Relaxed structures from a DFT study of these cases:
- tetrakis(dimethylamido)hafnium adsorbed on a full inhibitor layer of butanethiol (bound by BuSH + OH* → C4H9S* + H2O; 5.7 per nm²) on wurtzite CoO(0001) with 5.7 bridging OH per nm² (a model of cobalt's native oxide)
- the reaction [C4H9S]* + Hf(NMe2)4 → NMe2* + [C4H9S]Hf(NMe2)3 (Hf(NMe2)4 = tetrakis(dimethylamido)hafnium) at a full inhibitor layer of butanethiol (bound by BuSH + OH* → C4H9S* + H2O; 5.7 per nm²) on wurtzite CoO(0001) with 5.7 bridging OH per nm² (a model of cobalt's native oxide)
- tetrakis(dimethylamido)hafnium adsorbed on a full inhibitor layer of butanethiol (bound by BuSH + OH* → C4H9S* + H2O; 5.7 per nm²), less one molecule per cell, on wurtzite CoO(0001) with 5.7 bridging OH per nm² (a model of cobalt's native oxide)
- the reaction O-H* + Hf(NMe2)4 → O-Hf(NMe2)3* + HNMe2 (Hf(NMe2)4 = tetrakis(dimethylamido)hafnium) at a full inhibitor layer of butanethiol (bound by BuSH + OH* → C4H9S* + H2O; 5.7 per nm²), less one molecule per cell, on wurtzite CoO(0001) with 5.7 bridging OH per nm² (a model of cobalt's native oxide)
- the reaction [C4H9S]* + Hf(NMe2)4 → NMe2* + [C4H9S]Hf(NMe2)3 (Hf(NMe2)4 = tetrakis(dimethylamido)hafnium) at a full inhibitor layer of butanethiol (bound by BuSH + OH* → C4H9S* + H2O; 5.7 per nm²), less one molecule per cell, on wurtzite CoO(0001) with 5.7 bridging OH per nm² (a model of cobalt's native oxide)

They can include metastable forms and reference structures, such as a clean host or a free molecule. Learned potentials proposed many of the starting structures, and made any amorphous part.

A slab (C40Co48H104HfN4O48S8), relaxed in r2SCAN+rVV10 with the first 40 atoms held:
253
Lattice="12.7368 0 0 -6.3684 11.0304 0 0 0 35" pbc="T T F"
H 1.754 0.906 6
H 8.122 0.905 6.001
H 0.161 3.662 6
H 6.529 3.664 6.001
H -1.429 6.42 6.001
H 4.937 6.42 6
H -3.023 9.176 6.001
H 3.343 9.177 6.001
O 1.616 0.841 6.953
O 7.983 0.842 6.953
O 4.662 0.851 7.036
O 11.029 0.853 7.035
O 0.023 3.599 6.952
O 3.07 3.609 7.035
O 6.391 3.6 6.953
O 9.437 3.61 7.036
O -1.568 6.356 6.953
O 1.477 6.366 7.035
O 4.799 6.357 6.953
O 7.845 6.368 7.035
O -3.161 9.113 6.953
O -0.115 9.124 7.035
O 3.206 9.114 6.953
O 6.253 9.125 7.036
Co -0.131 1.685 7.573
Co 6.237 1.686 7.574
Co -1.722 4.443 7.574
Co 4.645 4.444 7.574
Co -3.314 7.199 7.574
Co 3.053 7.201 7.574
Co -4.906 9.958 7.574
Co 1.461 9.959 7.574
Co 3.227 1.888 7.74
Co 9.595 1.89 7.74
Co 1.635 4.645 7.739
Co 8.002 4.647 7.74
Co 0.044 7.403 7.741
Co 6.411 7.405 7.739
Co -1.549 10.16 7.74
Co 4.818 10.162 7.739
O -0.096 1.844 9.527
O 6.277 1.848 9.527
O -1.644 4.586 9.547
O 4.729 4.591 9.546
O -3.234 7.345 9.547
O 3.135 7.347 9.547
O -4.747 10.133 9.522
O 1.622 10.132 9.524
O 3.15 1.806 9.687
O 9.518 1.806 9.688
O 1.614 4.583 9.669
O 7.987 4.585 9.671
O -0.139 7.336 9.657
O 6.233 7.338 9.657
O -1.657 10.087 9.683
O 4.709 10.086 9.684
Co 1.489 0.932 10.203
Co 7.859 0.931 10.207
Co -0.043 3.684 10.18
Co 6.33 3.688 10.182
Co 1.512 6.462 10.203
Co 7.881 6.461 10.21
Co 0.011 9.213 10.181
Co 6.379 9.215 10.182
Co 4.75 0.9 10.344
Co 11.115 0.898 10.35
Co 3.188 3.648 10.343
Co -1.708 6.386 10.317
Co 4.663 6.391 10.318
Co -3.245 9.146 10.314
Co 3.122 9.147 10.32
Co 9.554 3.645 10.355
O 1.372 1.008 12.14
O 7.74 1.003 12.145
O 0.149 3.753 12.096
O 6.525 3.76 12.098
O 1.329 6.543 12.127
O 7.702 6.546 12.135
O 0.137 9.296 12.092
O 6.51 9.305 12.094
O 4.708 0.827 12.308
O 11.069 0.821 12.315
O 3.199 3.592 12.304
O 9.562 3.582 12.317
O -1.689 6.308 12.283
O 4.684 6.32 12.284
O -3.185 9.044 12.289
O 3.18 9.041 12.297
Co 1.666 4.739 12.807
Co 8.041 4.744 12.822
Co -0.212 7.488 12.836
Co 6.165 7.498 12.839
Co -4.682 10.217 12.822
Co 1.677 10.21 12.83
Co 3.038 1.725 12.919
Co 9.402 1.712 12.936
Co -0.162 1.95 12.875
Co 6.21 1.955 12.874
Co -1.51 4.449 12.933
Co 4.862 4.459 12.926
Co -3.359 7.188 12.922
Co 3.003 7.182 12.919
Co -1.549 9.978 12.908
Co 4.821 9.973 12.912
S 2.743 0.182 14.698
S 9.08 0.156 14.721
S -0.647 3.263 14.707
S 5.722 3.279 14.702
S 2.675 5.657 14.705
S 9.065 5.679 14.717
S -0.676 8.804 14.679
S 5.7 8.808 14.691
H 0.485 0.501 15.528
H 6.838 0.398 15.611
H 0.44 5.993 15.576
H 6.839 5.973 15.621
H 3.583 2.897 15.729
H 9.947 2.872 15.726
H -2.804 8.438 15.731
H 3.548 8.374 15.659
C 1.478 0.75 15.91
C 7.823 0.741 15.937
H 7.825 1.833 15.921
C 1.439 6.262 15.929
C 7.834 6.288 15.945
H 7.863 7.379 15.944
H 1.549 1.838 15.983
H 1.504 7.352 15.967
C 4.574 8.216 16
C -1.77 8.268 16.038
C 4.614 2.744 16.053
C 10.978 2.713 16.05
H 4.733 7.14 16.106
H 11.129 1.638 16.182
H 4.77 1.672 16.2
H -1.627 7.192 16.171
H -1.683 4.544 17.145
H 4.671 4.584 17.141
H -4.77 10.037 17.144
H -1.672 10.094 17.146
H 1.599 4.559 17.218
H 4.574 10.004 17.173
C 1.717 0.092 17.254
C 8.148 0.219 17.324
C -1.474 3.483 17.326
C 4.904 3.528 17.319
H 8.084 4.638 17.287
C 1.721 5.647 17.287
C 8.157 5.732 17.319
C 4.815 8.944 17.309
C -1.452 9.033 17.31
H 1.723 10.154 17.322
H 5.977 3.481 17.539
H -0.377 8.967 17.516
H 2.753 0.263 17.567
H 9.183 0.476 17.575
H -0.407 3.411 17.568
H 2.769 5.824 17.552
H 9.198 5.966 17.57
H 5.877 8.893 17.571
H -0.265 0.461 18.005
H 6.185 0.485 18.164
H -0.221 5.96 18.158
H 6.201 6.013 18.165
H 2.917 8.408 18.162
C 0.771 0.608 18.33
H 7.229 1.882 18.328
H 3.045 3.132 18.334
H 9.373 3.053 18.263
H -3.307 8.615 18.322
C 7.214 0.788 18.386
H 0.906 1.691 18.445
C 0.822 6.203 18.385
C 7.236 6.278 18.404
H 0.887 7.298 18.386
H 7.281 7.374 18.398
C 3.976 8.363 18.441
C 4.119 3.019 18.523
C 10.439 2.991 18.51
C -2.232 8.517 18.513
H 4.297 1.943 18.644
H 4.214 7.299 18.558
H -2.038 7.444 18.633
H 10.652 1.93 18.686
H -2.154 4.856 19.607
H -5.455 9.861 19.553
H 4.027 10.158 19.648
H 4.382 4.828 19.691
H -2.042 10.319 19.706
C -5.366 10.945 19.662
C 7.597 0.354 19.794
C 4.508 3.747 19.802
C -2.006 3.786 19.775
H 1.204 4.576 19.764
H 7.665 4.67 19.794
C 1.2 5.669 19.759
C 7.603 5.762 19.788
C 4.195 9.084 19.762
C -1.861 9.244 19.797
H 1.28 10.294 19.869
H 2.005 0.123 20.044
H 5.558 3.563 20.045
H 2.203 5.999 20.041
H -0.801 9.109 20.026
H 8.58 0.747 20.066
H -0.969 3.643 20.088
H 8.577 6.147 20.102
H 5.22 8.949 20.119
H 0.288 0.234 20.424
H 6.877 0.707 20.536
H 0.505 6.004 20.532
H 6.869 6.058 20.54
H 3.519 8.723 20.541
H 10.084 3.489 20.603
H -2.438 8.878 20.648
H 3.905 3.428 20.653
H 1.7 2.439 20.855
H 7.406 8.328 21.42
H 3.483 0.896 21.815
H 10.207 1.413 21.751
H 4.631 10.863 21.849
C 1.397 2.626 21.899
H 0.329 2.855 21.903
H -4.12 9.435 22.075
H 1.938 3.526 22.232
C 10.46 0.585 22.431
C -4.909 8.732 22.353
H 5.253 8.065 22.638
N 1.668 1.492 22.746
H 9.51 0.131 22.756
C 3.078 1.169 22.803
H -4.442 7.888 22.886
H 3.677 2.013 23.18
N 6.824 9.388 23.156
H 3.259 0.321 23.476
C 5.75 8.489 23.524
N 11.259 1.035 23.553
Hf 0.401 0.298 23.791
H 10.259 2.879 23.813
H 6.109 7.645 24.133
H 4.983 9.014 24.105
C 10.546 1.981 24.381
H 9.62 1.548 24.79
H 11.167 2.298 25.222
H 1.72 2.373 25.613
N 0.917 0.44 25.758
H 6.613 9.541 26.251
C 1.56 1.589 26.358
C -5.642 10.404 26.719
H 2.54 1.329 26.787
H -4.686 10.059 27.141
H 0.955 2.016 27.172
H 6.464 10.724 27.561

A slab (C40Co48H104HfN4O48S8), relaxed in r2SCAN+rVV10 with the first 40 atoms held:
253
Lattice="12.7368 0 0 -6.3684 11.0304 0 0 0 35" pbc="T T F"
H 1.754 0.906 6
H 8.122 0.905 6.001
H 0.161 3.662 6
H 6.529 3.664 6.001
H -1.429 6.42 6.001
H 4.937 6.42 6
H -3.023 9.176 6.001
H 3.343 9.177 6.001
O 1.616 0.841 6.953
O 7.983 0.842 6.953
O 4.662 0.851 7.036
O 11.029 0.853 7.035
O 0.023 3.599 6.952
O 3.07 3.609 7.035
O 6.391 3.6 6.953
O 9.437 3.61 7.036
O -1.568 6.356 6.953
O 1.477 6.366 7.035
O 4.799 6.357 6.953
O 7.845 6.368 7.035
O -3.161 9.113 6.953
O -0.115 9.124 7.035
O 3.206 9.114 6.953
O 6.253 9.125 7.036
Co -0.131 1.685 7.573
Co 6.237 1.686 7.574
Co -1.722 4.443 7.574
Co 4.645 4.444 7.574
Co -3.314 7.199 7.574
Co 3.053 7.201 7.574
Co -4.906 9.958 7.574
Co 1.461 9.959 7.574
Co 3.227 1.888 7.74
Co 9.595 1.89 7.74
Co 1.635 4.645 7.739
Co 8.002 4.647 7.74
Co 0.044 7.403 7.741
Co 6.411 7.405 7.739
Co -1.549 10.16 7.74
Co 4.818 10.162 7.739
O -0.093 1.847 9.527
O 6.273 1.847 9.528
O -1.643 4.588 9.545
O 4.725 4.588 9.546
O -3.237 7.347 9.546
O 3.134 7.348 9.546
O -4.748 10.134 9.523
O 1.618 10.134 9.524
O 3.149 1.806 9.688
O 9.516 1.807 9.687
O 1.618 4.586 9.669
O 7.984 4.586 9.671
O -0.137 7.338 9.657
O 6.232 7.337 9.657
O -1.66 10.087 9.684
O 4.708 10.089 9.684
Co 1.489 0.933 10.209
Co 7.856 0.933 10.206
Co -0.04 3.688 10.178
Co 6.327 3.687 10.183
Co 1.512 6.462 10.207
Co 7.88 6.462 10.212
Co 0.008 9.214 10.183
Co 6.378 9.215 10.18
Co 4.747 0.898 10.347
Co 11.115 0.902 10.345
Co 9.553 3.647 10.35
Co -1.708 6.39 10.313
Co 4.661 6.389 10.315
Co -3.249 9.147 10.317
Co 3.12 9.149 10.315
Co 3.186 3.646 10.351
O 1.371 1.008 12.147
O 7.738 1.007 12.143
O 0.158 3.763 12.093
O 6.522 3.758 12.099
O 1.335 6.548 12.132
O 7.698 6.547 12.137
O 0.135 9.299 12.095
O 6.503 9.302 12.091
O 4.705 0.822 12.313
O 11.071 0.833 12.311
O 3.195 3.584 12.313
O 9.563 3.587 12.312
O -1.688 6.315 12.278
O 4.679 6.315 12.28
O -3.192 9.041 12.293
O 3.175 9.049 12.29
Co 1.674 4.747 12.817
Co 8.038 4.744 12.819
Co -0.209 7.489 12.838
Co 6.155 7.494 12.836
Co -4.691 10.213 12.828
Co 1.674 10.216 12.832
Co 3.038 1.713 12.932
Co 9.401 1.718 12.93
Co -0.16 1.962 12.871
Co 6.206 1.953 12.876
Co -1.509 4.457 12.92
Co 4.856 4.455 12.927
Co -3.36 7.183 12.926
Co 3.008 7.193 12.923
Co -1.555 9.972 12.91
Co 4.811 9.983 12.9
S 2.725 0.161 14.717
S 9.083 0.172 14.719
S -0.64 3.291 14.695
S 5.723 3.279 14.7
S 2.695 5.681 14.715
S 9.056 5.667 14.72
S -0.674 8.801 14.68
S 5.681 8.818 14.671
H 0.478 0.364 15.601
H 6.839 0.397 15.612
H 0.466 5.941 15.623
H 6.825 5.912 15.618
H 9.962 2.825 15.702
H -2.794 8.355 15.725
H 3.562 8.398 15.726
H 1.412 1.847 15.838
H 3.598 2.874 15.757
H 7.778 7.386 15.842
C 7.822 0.75 15.935
C 1.451 0.758 15.907
H 7.814 1.841 15.916
C 1.455 6.284 15.937
C 7.804 6.297 15.915
H 1.459 7.376 15.918
C 10.995 2.749 16.047
C -1.755 8.257 16.048
C 4.601 8.29 16.045
C 4.637 2.75 16.071
H 4.817 1.685 16.235
H 11.212 1.694 16.238
H -1.551 7.197 16.222
H 4.795 7.229 16.221
H -1.834 4.625 17.069
H 4.658 4.61 17.129
H -1.771 10.13 17.074
H 4.586 10.159 17.083
C 8.153 0.236 17.323
C 1.793 0.321 17.318
C -1.527 3.596 17.288
C 4.926 3.564 17.32
H 1.752 4.666 17.312
C 1.798 5.762 17.319
C 8.151 5.858 17.326
C -1.498 9.09 17.29
C 4.877 9.122 17.284
H 1.745 10.17 17.324
H 8.139 4.763 17.383
H -4.59 10.257 17.378
H -0.459 3.634 17.527
H 6.003 3.551 17.522
H -0.425 9.088 17.517
H 5.956 9.136 17.479
H 9.184 0.509 17.575
H 2.816 0.632 17.556
H 2.835 6.025 17.558
H -3.562 6.17 17.561
H -0.181 0.549 18.14
H 6.187 0.47 18.165
H 0.795 2.002 18.207
H 9.37 3.02 18.245
H -0.153 6.008 18.196
H 6.18 6.074 18.153
H 7.148 7.532 18.224
C 0.831 0.915 18.341
H 7.205 1.887 18.319
H -3.345 8.563 18.261
H 3.065 8.637 18.343
C 7.21 0.793 18.384
H 3.094 3.106 18.357
C 0.878 6.313 18.402
C 7.19 6.445 18.354
H 0.887 7.409 18.36
C 4.173 3.048 18.542
C 10.438 3.066 18.49
C -2.276 8.593 18.502
C 4.146 8.602 18.516
H 4.402 1.985 18.684
H 10.749 2.034 18.692
H 4.397 7.545 18.663
H -1.983 7.558 18.721
H -2.386 4.954 19.541
H -2.321 10.501 19.52
H 4.285 10.452 19.641
C -2.086 3.921 19.73
H 4.34 4.885 19.685
C -2.045 9.464 19.727
C 7.6 0.373 19.794
C 1.228 0.596 19.774
C 4.529 3.815 19.808
H 1.332 4.76 19.849
C 1.293 5.853 19.793
C 7.588 6.125 19.787
C 4.506 9.388 19.768
H 7.701 5.047 19.934
H 1.288 10.314 19.88
H -5.039 10.548 19.925
H 2.191 1.051 20.02
H 5.588 3.693 20.048
H -1.032 3.933 20.021
H 2.288 6.228 20.044
H 8.544 6.593 20.04
H 5.574 9.299 19.983
H -0.991 9.456 20.019
H 8.581 0.774 20.062
H 6.878 0.73 20.532
H 0.489 0.965 20.49
H 6.844 6.483 20.503
H 10.072 3.56 20.583
H 0.599 6.202 20.558
H 3.958 9.036 20.644
H -2.627 9.13 20.59
H 3.948 3.47 20.667
H -1.819 6.562 21.152
H 4.234 0.691 21.623
H -5.004 8.789 21.809
H -0.882 7.716 22.108
H 8.879 5.535 22.205
C -1.517 6.829 22.177
H 6.482 9.949 22.279
H 2.692 0.575 22.489
H 6.218 8.212 22.517
H -0.192 10.329 22.472
C 3.776 0.576 22.618
H -0.899 5.999 22.554
C 6.975 9.01 22.571
N -2.656 7.077 23.029
H 4.048 1.469 23.202
C 9.249 5.897 23.174
N -2.161 10.392 23.266
C -0.722 10.339 23.437
H 9.799 5.068 23.645
H 8.375 6.113 23.799
N -5.161 9.101 23.887
H 6.024 0.167 24.014
Hf -3.158 8.79 24.018
H -0.426 9.432 23.981
H 6.068 10.312 24.743
H 5.821 8.571 24.943
C 6.59 9.358 24.912
H 7.066 9.401 25.894
N -2.685 8.592 25.987
H -2.613 6.496 26.06
H -2.622 10.676 26.254
C -2.45 7.361 26.708
C -2.459 9.755 26.822
H -1.419 7.302 27.09
H -1.43 9.784 27.215
H -3.121 7.264 27.575
H -3.137 9.772 27.687

A slab (C40Co48H104HfN4O48S8), relaxed in r2SCAN+rVV10 with the first 40 atoms held:
253
Lattice="12.7368 0 0 -6.3684 11.0304 0 0 0 35" pbc="T T F"
H 1.754 0.906 6
H 8.122 0.905 6.001
H 0.161 3.662 6
H 6.529 3.664 6.001
H -1.429 6.42 6.001
H 4.937 6.42 6
H -3.023 9.176 6.001
H 3.343 9.177 6.001
O 1.616 0.841 6.953
O 7.983 0.842 6.953
O 4.662 0.851 7.036
O 11.029 0.853 7.035
O 0.023 3.599 6.952
O 3.07 3.609 7.035
O 6.391 3.6 6.953
O 9.437 3.61 7.036
O -1.568 6.356 6.953
O 1.477 6.366 7.035
O 4.799 6.357 6.953
O 7.845 6.368 7.035
O -3.161 9.113 6.953
O -0.115 9.124 7.035
O 3.206 9.114 6.953
O 6.253 9.125 7.036
Co -0.131 1.685 7.573
Co 6.237 1.686 7.574
Co -1.722 4.443 7.574
Co 4.645 4.444 7.574
Co -3.314 7.199 7.574
Co 3.053 7.201 7.574
Co -4.906 9.958 7.574
Co 1.461 9.959 7.574
Co 3.227 1.888 7.74
Co 9.595 1.89 7.74
Co 1.635 4.645 7.739
Co 8.002 4.647 7.74
Co 0.044 7.403 7.741
Co 6.411 7.405 7.739
Co -1.549 10.16 7.74
Co 4.818 10.162 7.739
O -0.095 1.843 9.527
O 6.281 1.846 9.528
O -1.642 4.583 9.546
O 4.732 4.587 9.546
O -3.233 7.342 9.546
O 3.136 7.345 9.547
O -4.747 10.128 9.521
O 1.622 10.131 9.524
O 3.152 1.807 9.687
O 9.519 1.806 9.689
O 1.616 4.583 9.669
O 7.989 4.583 9.671
O -0.135 7.335 9.658
O 6.238 7.335 9.659
O -1.656 10.086 9.684
O 4.711 10.085 9.685
Co 1.491 0.93 10.197
Co 7.861 0.929 10.212
Co -0.04 3.683 10.181
Co 6.333 3.686 10.185
Co 1.514 6.459 10.206
Co 7.885 6.457 10.214
Co 0.012 9.212 10.183
Co 6.379 9.213 10.183
Co 4.752 0.899 10.342
Co 11.115 0.896 10.348
Co 3.189 3.648 10.344
Co -1.705 6.384 10.315
Co 4.665 6.389 10.315
Co -3.244 9.144 10.313
Co 3.122 9.146 10.321
Co 9.556 3.643 10.356
O 1.377 1.004 12.132
O 0.155 3.751 12.097
O 6.531 3.76 12.101
O 1.336 6.542 12.131
O 7.712 6.544 12.14
O 0.14 9.296 12.094
O 6.511 9.3 12.095
O 7.747 1.002 12.15
O 4.71 0.83 12.306
O 11.072 0.818 12.313
O 3.202 3.594 12.304
O 9.567 3.58 12.319
O -1.685 6.305 12.28
O 4.686 6.317 12.28
O -3.183 9.045 12.287
O 3.181 9.043 12.296
Co 1.669 4.738 12.819
Co 8.049 4.742 12.832
Co -0.21 7.485 12.833
Co 6.166 7.492 12.837
Co -4.68 10.216 12.822
Co 1.679 10.211 12.84
Co 3.038 1.727 12.913
Co 9.408 1.711 12.941
Co -0.157 1.942 12.869
Co 6.213 1.955 12.875
Co -1.504 4.446 12.933
Co 4.866 4.457 12.925
Co -3.35 7.19 12.929
Co 3.01 7.182 12.922
Co -1.549 9.98 12.906
Co 4.822 9.97 12.913
S 2.746 0.189 14.692
S 9.093 0.159 14.731
S -0.631 3.257 14.7
S 5.727 3.281 14.702
S 2.687 5.66 14.712
S 9.082 5.68 14.724
S -0.672 8.805 14.671
S 5.702 8.8 14.685
H 0.495 0.453 15.556
H 0.458 5.915 15.618
H 6.856 5.917 15.639
H 6.864 0.33 15.663
H 3.594 2.852 15.726
H 3.569 8.338 15.688
H 9.989 2.849 15.771
H -2.776 8.43 15.773
C 1.486 0.742 15.915
C 7.834 0.751 15.942
H 7.769 1.837 15.854
C 1.444 6.271 15.927
C 7.839 6.287 15.941
H 1.439 7.362 15.892
H 7.821 7.378 15.896
H 1.523 1.833 15.969
C 4.602 8.234 16.027
C 4.629 2.749 16.062
C 11.031 2.728 16.079
C -1.732 8.294 16.067
H 4.825 1.688 16.24
H 11.214 1.664 16.247
H -1.561 7.227 16.233
H 4.801 7.17 16.185
H -1.652 4.603 17.098
H 4.593 4.618 17.099
H 4.558 10.083 17.094
H -1.656 10.161 17.107
H -4.664 10.051 17.163
C 1.779 0.111 17.259
C -1.409 3.556 17.316
C 4.879 3.581 17.306
H 1.755 4.675 17.326
H 8.178 4.705 17.35
C 1.792 5.771 17.317
C 8.195 5.802 17.335
C 4.834 9.041 17.291
C -1.401 9.112 17.302
C 8.216 0.348 17.355
H 1.854 10.285 17.436
H 2.816 0.325 17.543
H -0.334 3.521 17.53
H 5.953 3.594 17.525
H 5.902 9.039 17.538
H -0.318 9.085 17.475
H 9.239 0.681 17.562
H 2.827 6.046 17.551
H -3.514 6.099 17.572
H -0.191 0.398 18.081
H 6.254 0.577 18.205
H 7.228 2.032 18.249
H -0.158 5.995 18.193
H 6.226 6.031 18.168
H 2.971 8.48 18.208
H 3.042 3.095 18.323
H 9.479 3.093 18.321
H 0.846 7.425 18.316
C 0.849 0.593 18.364
C 7.269 0.946 18.39
C 0.865 6.331 18.389
C 7.249 6.349 18.398
H 7.247 7.444 18.352
H -3.209 8.695 18.398
H 0.94 1.682 18.471
C 4.12 3.065 18.523
C 10.552 3.095 18.544
C 4.034 8.507 18.473
C -2.126 8.621 18.549
H 4.369 2.009 18.686
H 4.327 7.468 18.667
H -1.908 7.556 18.695
H 10.82 2.055 18.774
H -2.155 5.018 19.539
H 3.985 10.387 19.546
H 4.239 4.929 19.621
H -5.251 9.855 19.578
C 4.235 9.339 19.731
H -1.905 10.466 19.67
C -5.202 10.943 19.684
C 7.681 0.639 19.823
C 4.443 3.866 19.776
C -1.906 3.976 19.753
C 1.288 5.924 19.793
C 7.63 5.899 19.802
C -1.717 9.395 19.794
H 1.383 4.838 19.875
H 7.707 4.809 19.856
H 2.176 0.161 20.022
H 5.501 3.768 20.034
H -0.848 3.94 20.022
H 2.26 6.355 20.047
H -0.649 9.272 19.992
H 1.403 10.593 19.986
H 8.652 1.087 20.051
H 8.601 6.31 20.093
H 5.275 9.302 20.063
H 0.479 0.201 20.48
H 6.956 1.027 20.541
H 6.896 6.22 20.544
H 0.567 6.254 20.545
H 3.855 3.537 20.635
H 10.25 3.67 20.626
H 3.61 8.989 20.556
H -2.265 9.061 20.676
H 1.519 2.486 20.847
H -4.812 8.495 21.456
H 11.242 0.358 21.722
H 3.465 1.183 21.835
C 1.17 2.631 21.884
H 0.08 2.71 21.858
H 10.215 1.748 22.104
H 5.587 8.026 22.12
H 1.567 3.602 22.221
H 9.68 0.104 22.504
C 10.557 0.77 22.476
C -4.637 8.828 22.49
H -3.842 9.579 22.459
N 1.583 1.552 22.748
C 3.024 1.439 22.813
H -4.257 7.959 23.05
H 3.493 2.38 23.143
C 5.831 8.399 23.126
N 6.902 9.373 23.091
H 3.324 0.662 23.524
H 4.923 8.839 23.547
H 6.098 7.525 23.739
Hf 0.4 0.251 23.795
N 11.207 0.873 23.767
H 9.96 2.398 24.534
C 10.326 1.391 24.787
H 9.441 0.751 24.923
N 1.072 0.229 25.71
H 10.847 1.451 25.744
H 1.119 2.333 25.672
H -5.175 9.2 26.061
C 1.346 1.502 26.348
H 2.404 1.595 26.639
C -4.975 10.144 26.571
H -3.915 10.152 26.869
H 0.743 1.641 27.258
H -5.569 10.163 27.497
